Relaxed surfaces of Ta5B6 (Cmmm)

Miller indices refer to the conventional cell with roughly a = 3.1 Å, b = 22.6 Å, c = 3.3 Å. A slab's termination, or an adsorbate's site, needn't be the most stable one. Unless it was free, the lattice is the bulk crystal's, which may come from another functional.

A (131) slab (24 B and 20 Ta atoms), relaxed in RPBE:
44
Lattice="4.5866 0 0 -1.308 11.9312 0 0 0 22.5902" pbc="T T F"
B 0.828 4.138 7.526
Ta 3.094 4.763 7.723
B -0.358 8.637 7.676
B 4.348 1.074 7.813
B -0.285 2.798 7.928
Ta 1.919 9.254 7.873
B 3.159 7.226 8.031
Ta 2.015 1.983 8.109
Ta 0.835 6.56 8.219
B 1.898 11.737 8.212
Ta -0.378 11.059 8.367
B 3.18 3.458 9.685
B 1.964 7.97 9.848
B 2.087 0.45 9.945
Ta 0.877 4.148 9.876
Ta -0.311 8.653 10.033
Ta 4.372 1.315 10.211
B 2.085 2.178 10.448
Ta 3.174 5.902 10.352
Ta 1.994 10.41 10.503
B 0.888 6.622 10.58
B -0.308 11.124 10.718
B 0.971 2.786 11.873
B -0.225 7.288 12.011
Ta 3.255 3.5 12.088
B 3.164 11.732 12.142
Ta 2.075 8.008 12.238
Ta 2.186 0.665 12.38
B -0.116 1.529 12.645
Ta 0.973 5.258 12.558
B 3.285 5.94 12.742
Ta -0.214 9.763 12.714
B 2.069 10.452 12.906
Ta 1.041 2.851 14.224
B 3.351 2.173 14.378
Ta -0.172 7.35 14.371
Ta 3.234 11.928 14.481
B 2.09 6.684 14.559
Ta 3.33 4.656 14.718
B 0.948 11.112 14.663
B 2.209 0.905 14.777
B 1.021 5.274 14.914
Ta 2.155 9.147 14.867
B -0.165 9.772 15.065

A (131) slab with CO added as an adsorbate (48 B, 1 C, 1 O and 40 Ta atoms), relaxed in RPBE with the first 44 atoms held:
90
Lattice="9.1733 0 0 -1.308 11.9312 0 0 0 22.5902" pbc="T T F"
B 0.828 4.138 6.276
B 5.415 4.138 6.276
B -0.358 8.637 6.426
B 4.229 8.637 6.426
Ta 3.094 4.763 6.473
Ta 7.681 4.763 6.473
B 4.348 1.074 6.563
B 8.934 1.074 6.563
Ta 1.919 9.254 6.623
Ta 6.506 9.254 6.623
B -0.285 2.798 6.678
B 4.301 2.798 6.678
B 3.159 7.226 6.781
B 7.746 7.226 6.781
Ta 2.015 1.983 6.859
Ta 6.602 1.983 6.859
Ta 0.835 6.56 6.969
Ta 5.422 6.56 6.969
B 1.898 11.737 6.962
B 6.485 11.737 6.962
Ta -0.378 11.059 7.117
Ta 4.209 11.059 7.117
B 3.18 3.458 8.435
B 7.766 3.458 8.435
Ta 0.877 4.148 8.626
Ta 5.463 4.148 8.626
B 1.964 7.97 8.598
B 6.551 7.97 8.598
B 2.087 0.45 8.695
B 6.674 0.45 8.695
Ta -0.311 8.653 8.783
Ta 4.276 8.653 8.783
Ta 4.372 1.315 8.961
Ta 8.958 1.315 8.961
Ta 3.174 5.902 9.102
Ta 7.761 5.902 9.102
B 2.085 2.178 9.198
B 6.672 2.178 9.198
B 0.888 6.622 9.33
B 5.474 6.622 9.33
Ta 1.994 10.41 9.253
Ta 6.581 10.41 9.253
B -0.308 11.124 9.468
B 4.279 11.124 9.468
B 0.969 2.78 10.624
B 5.556 2.792 10.628
B -0.224 7.286 10.748
Ta 3.252 3.497 10.845
Ta 7.847 3.496 10.844
B 4.373 7.29 10.756
B 3.172 11.726 10.89
B 7.753 11.724 10.884
Ta 2.086 8.008 10.985
Ta 6.663 8.007 10.98
Ta 2.192 0.656 11.123
Ta 6.779 0.667 11.133
Ta 5.558 5.248 11.305
Ta 0.977 5.255 11.308
B -0.125 1.516 11.39
B 4.466 1.534 11.418
B 7.867 5.939 11.511
B 3.284 5.963 11.54
Ta -0.205 9.756 11.45
Ta 4.386 9.759 11.46
B 6.669 10.441 11.645
B 2.077 10.448 11.657
B 3.375 2.1 12.962
B 7.951 2.129 13.021
Ta 1.055 2.807 13.006
Ta 5.651 2.859 12.978
B 2.167 6.71 13.128
Ta -0.155 7.391 13.088
Ta 4.459 7.355 13.114
B 6.738 6.657 13.239
Ta 3.261 11.898 13.227
Ta 7.835 11.899 13.224
B 0.97 11.09 13.363
B 2.236 0.877 13.517
B 6.804 0.898 13.529
Ta 7.951 4.646 13.511
B 5.55 11.108 13.46
Ta 3.339 4.662 13.612
B 1.03 5.409 13.646
Ta 2.179 9.139 13.616
Ta 6.759 9.145 13.613
B 5.668 5.257 13.659
B -0.144 9.752 13.803
B 4.443 9.764 13.82
C 1.403 4.183 14.613
O 2.414 4.356 15.491

A (131) slab with CO added as an adsorbate (48 B, 1 C, 1 O and 40 Ta atoms), relaxed in RPBE with the first 44 atoms held:
90
Lattice="9.1733 0 0 -1.308 11.9312 0 0 0 22.5902" pbc="T T F"
B 0.828 4.138 6.276
B 5.415 4.138 6.276
B -0.358 8.637 6.426
B 4.229 8.637 6.426
Ta 3.094 4.763 6.473
Ta 7.681 4.763 6.473
B 4.348 1.074 6.563
B 8.934 1.074 6.563
Ta 1.919 9.254 6.623
Ta 6.506 9.254 6.623
B -0.285 2.798 6.678
B 4.301 2.798 6.678
B 3.159 7.226 6.781
B 7.746 7.226 6.781
Ta 2.015 1.983 6.859
Ta 6.602 1.983 6.859
Ta 0.835 6.56 6.969
Ta 5.422 6.56 6.969
B 1.898 11.737 6.962
B 6.485 11.737 6.962
Ta -0.378 11.059 7.117
Ta 4.209 11.059 7.117
B 3.18 3.458 8.435
B 7.766 3.458 8.435
Ta 0.877 4.148 8.626
Ta 5.463 4.148 8.626
B 1.964 7.97 8.598
B 6.551 7.97 8.598
B 2.087 0.45 8.695
B 6.674 0.45 8.695
Ta -0.311 8.653 8.783
Ta 4.276 8.653 8.783
Ta 4.372 1.315 8.961
Ta 8.958 1.315 8.961
Ta 3.174 5.902 9.102
Ta 7.761 5.902 9.102
B 2.085 2.178 9.198
B 6.672 2.178 9.198
B 0.888 6.622 9.33
B 5.474 6.622 9.33
Ta 1.994 10.41 9.253
Ta 6.581 10.41 9.253
B -0.308 11.124 9.468
B 4.279 11.124 9.468
B 0.974 2.781 10.62
B 5.564 2.783 10.621
Ta 3.261 3.495 10.836
Ta 7.844 3.498 10.832
B -0.225 7.286 10.771
B 4.364 7.292 10.761
B 3.167 11.73 10.887
B 7.755 11.727 10.892
Ta 2.069 8.009 10.995
Ta 6.664 8.009 10.987
Ta 2.192 0.657 11.131
Ta 6.777 0.661 11.127
Ta 0.969 5.247 11.304
Ta 5.558 5.257 11.306
B -0.113 1.527 11.39
B 4.479 1.527 11.4
B 7.869 5.939 11.505
B 3.267 5.953 11.523
Ta -0.207 9.752 11.453
Ta 4.37 9.761 11.464
B 6.655 10.451 11.65
B 2.077 10.455 11.669
Ta 1.059 2.834 12.974
Ta 5.651 2.845 12.973
B 3.375 2.153 13.111
B 7.957 2.159 13.123
B 2.167 6.583 13.072
Ta 4.44 7.356 13.117
B 6.705 6.662 13.226
Ta -0.129 7.352 13.229
Ta 3.254 11.918 13.228
Ta 7.831 11.929 13.229
B 0.975 11.1 13.347
B 5.553 11.101 13.408
B 2.237 0.893 13.523
B 6.814 0.896 13.527
Ta 3.355 4.619 13.466
Ta 7.929 4.636 13.47
B 1.065 5.205 13.633
Ta 6.748 9.149 13.612
B 5.624 5.275 13.661
Ta 2.171 9.138 13.71
B 4.463 9.762 13.828
B -0.201 9.852 13.757
C 0.626 8.071 15.021
O 1.47 8.549 15.796

A (131) slab with CO added as an adsorbate (48 B, 1 C, 1 O and 40 Ta atoms), relaxed in RPBE with the first 44 atoms held:
90
Lattice="9.1733 0 0 -1.308 11.9312 0 0 0 22.5902" pbc="T T F"
B 0.828 4.138 6.276
B 5.415 4.138 6.276
B -0.358 8.637 6.426
B 4.229 8.637 6.426
Ta 3.094 4.763 6.473
Ta 7.681 4.763 6.473
B 4.348 1.074 6.563
B 8.934 1.074 6.563
Ta 1.919 9.254 6.623
Ta 6.506 9.254 6.623
B -0.285 2.798 6.678
B 4.301 2.798 6.678
B 3.159 7.226 6.781
B 7.746 7.226 6.781
Ta 2.015 1.983 6.859
Ta 6.602 1.983 6.859
Ta 0.835 6.56 6.969
Ta 5.422 6.56 6.969
B 1.898 11.737 6.962
B 6.485 11.737 6.962
Ta -0.378 11.059 7.117
Ta 4.209 11.059 7.117
B 3.18 3.458 8.435
B 7.766 3.458 8.435
Ta 0.877 4.148 8.626
Ta 5.463 4.148 8.626
B 1.964 7.97 8.598
B 6.551 7.97 8.598
B 2.087 0.45 8.695
B 6.674 0.45 8.695
Ta -0.311 8.653 8.783
Ta 4.276 8.653 8.783
Ta 4.372 1.315 8.961
Ta 8.958 1.315 8.961
Ta 3.174 5.902 9.102
Ta 7.761 5.902 9.102
B 2.085 2.178 9.198
B 6.672 2.178 9.198
B 0.888 6.622 9.33
B 5.474 6.622 9.33
Ta 1.994 10.41 9.253
Ta 6.581 10.41 9.253
B -0.308 11.124 9.468
B 4.279 11.124 9.468
B 0.973 2.787 10.634
B 5.556 2.784 10.628
Ta 3.257 3.498 10.836
Ta 7.845 3.494 10.839
B -0.227 7.289 10.761
B 4.362 7.287 10.756
B 3.163 11.731 10.892
B 7.751 11.73 10.892
Ta 2.074 8.005 10.987
Ta 6.662 8.008 10.987
Ta 2.187 0.662 11.132
Ta 6.772 0.66 11.128
Ta 0.968 5.257 11.311
Ta 5.564 5.257 11.307
B -0.121 1.529 11.41
B 4.472 1.529 11.398
B 3.287 5.939 11.488
B 7.87 5.962 11.488
Ta -0.211 9.759 11.462
Ta 4.372 9.762 11.46
B 6.657 10.447 11.655
B 2.071 10.45 11.655
B 7.947 2.141 13.042
Ta 1.047 2.847 12.989
Ta 5.634 2.844 12.983
B 3.355 2.173 13.137
Ta -0.167 7.349 13.121
Ta 4.418 7.351 13.112
Ta 3.237 11.924 13.232
Ta 7.826 11.911 13.228
B 2.099 6.687 13.316
B 6.687 6.678 13.27
B 0.953 11.108 13.414
B 5.54 11.103 13.395
B 2.213 0.901 13.53
B 6.806 0.895 13.517
Ta 7.922 4.626 13.527
Ta 3.338 4.658 13.457
Ta 2.16 9.144 13.619
Ta 6.744 9.14 13.621
B 1.041 5.279 13.661
B 5.594 5.292 13.664
B -0.161 9.766 13.813
B 4.425 9.767 13.811
C 8.028 3.837 15.535
O 8.095 3.419 16.614
